Relaxed structures from a DFT study of gaseous Ni(NMe2); name: (dimethylamido)nickel

They can include metastable forms and fragments. An ion may have rearranged or come apart. Learned potentials proposed many of the starting structures.

The neutral form of Ni(NMe2) (2 C, 6 H, 1 N and 1 Ni atoms, doublet), relaxed in ωB97X-D3(BJ):
10
pbc="F F F"
Ni -1.819 0.792 -1.299
C -0.233 -1.19 -0.031
N -0.467 0.204 -0.335
C 0.543 1.055 0.252
H 0.745 -1.527 -0.411
H -1.002 -1.823 -0.479
H -0.238 -1.372 1.056
H 0.567 0.956 1.349
H 0.356 2.104 0.015
H 1.549 0.8 -0.118

The cation of Ni(NMe2) (2 C, 6 H, 1 N and 1 Ni atoms, charge +1, triplet), relaxed in ωB97X-D3(BJ):
10
pbc="F F F"
Ni 1.486 -1.478 1.207
C 0.691 1.022 -0.02
N 0.352 -0.35 0.286
C -0.948 -0.765 -0.189
H 1.678 1.28 0.362
H 0.669 1.173 -1.106
H -0.056 1.692 0.421
H -1.723 -0.123 0.247
H -1.151 -1.804 0.07
H -0.998 -0.646 -1.278

The anion of Ni(NMe2) (2 C, 6 H, 1 N and 1 Ni atoms, charge -1, triplet), relaxed in ωB97X-D3(BJ):
10
pbc="F F F"
Ni 1.15 -1.861 1.15
C -0.356 0.64 0.948
N 0.28 -0.459 0.282
C 0.164 -0.329 -1.14
H -1.44 0.714 0.712
H 0.082 1.623 0.668
H -0.264 0.539 2.034
H 0.652 -1.168 -1.646
H -0.894 -0.304 -1.483
H 0.628 0.606 -1.525
